Relaxed point defects in NbSbO5 (P-1)

Each is one defect in a periodic cell, named by the atoms that it adds and removes. Nearby atoms may have rearranged, and its site needn't be the most stable one. Unless it was free, the lattice is the bulk crystal's, which may come from another functional.

One O vacancy (Nb12O59Sb12), relaxed in r2SCAN:
83
Lattice="7.2194 3.9376 6.2747 7.2947 -3.9379 -6.2743 14.4821 3.0807 -12.5475" pbc="T T T"
O 21.181 -0.341 -15.716
O 18.488 0.587 -14.302
Sb 16.946 -0.542 -13.78
O 16.041 1.136 -13.236
O 20.987 1.145 -13.168
O 15.425 -1.652 -13.136
O 18.622 2.317 -12.03
O 23.345 2.259 -11.966
O 17.75 -0.389 -11.929
Sb 21.816 1.215 -11.282
Sb 16.825 1.406 -11.166
Nb 19.44 3.868 -11.064
Nb 14.586 -1.608 -11.035
Nb 24.216 3.901 -11.03
O 15.39 -0.014 -10.785
O 25.751 2.832 -10.77
O 20.961 2.84 -10.709
O 12.826 0.911 -9.48
O 17.73 0.849 -9.395
O 18.593 3.612 -9.392
O 23.486 3.632 -9.351
O 13.807 -1.845 -9.348
O 15.438 1.787 -8.167
O 10.575 1.793 -8.078
O 20.249 1.765 -8.103
O 20.81 4.512 -8.084
O 11.22 -0.945 -8.025
O 16.049 4.514 -8.044
Nb 12.055 0.691 -7.79
Nb 16.915 0.672 -7.776
Sb 14.518 3.368 -7.583
Sb 19.291 3.359 -7.577
Sb 9.714 -2.116 -7.535
O 13.709 -0.364 -6.877
O 12.972 2.354 -6.898
O 18.501 5.088 -6.865
O 8.853 -0.43 -6.832
O 17.795 2.318 -6.845
O 8.222 -3.217 -6.737
O 10.576 -2.052 -5.687
O 11.228 0.751 -5.705
O 16.054 0.75 -5.666
O 15.341 3.437 -5.702
O 20.159 3.425 -5.715
O 20.931 6.154 -5.649
Sb 9.754 -0.342 -4.991
Sb 14.522 -0.302 -5.004
Sb 19.336 5.127 -4.998
Nb 7.155 -3.003 -4.911
Nb 12.107 2.423 -4.805
Nb 16.934 2.379 -4.735
O 8.266 -1.606 -4.516
O 13.592 1.311 -4.479
O 12.976 4.031 -4.54
O 17.784 4.011 -4.513
O 8.767 1.204 -4.448
O 18.444 1.319 -4.418
O 5.592 -0.635 -3.207
O 10.465 -0.622 -3.197
O 15.213 4.83 -3.202
O 11.339 2.132 -3.12
O 16.176 2.117 -3.04
O 3.315 0.228 -1.837
O 8.183 0.224 -1.824
O 13.046 0.258 -1.753
O 8.783 2.967 -1.768
O 13.602 2.971 -1.739
Nb 4.812 -0.856 -1.478
Nb 9.665 -0.849 -1.518
Nb 14.438 4.626 -1.513
Sb 7.263 1.847 -1.291
Sb 12.049 1.848 -1.345
O 5.764 0.806 -0.603
O 10.571 0.794 -0.608
O 11.244 3.528 -0.558
O 8.104 1.918 0.585
O 12.903 1.906 0.607
O 13.581 4.62 0.578
Sb 12.046 3.66 1.318
O 5.725 2.474 1.739
O 10.562 2.463 1.77
O 7.96 3.334 3.063
Nb 7.217 3.016 4.739
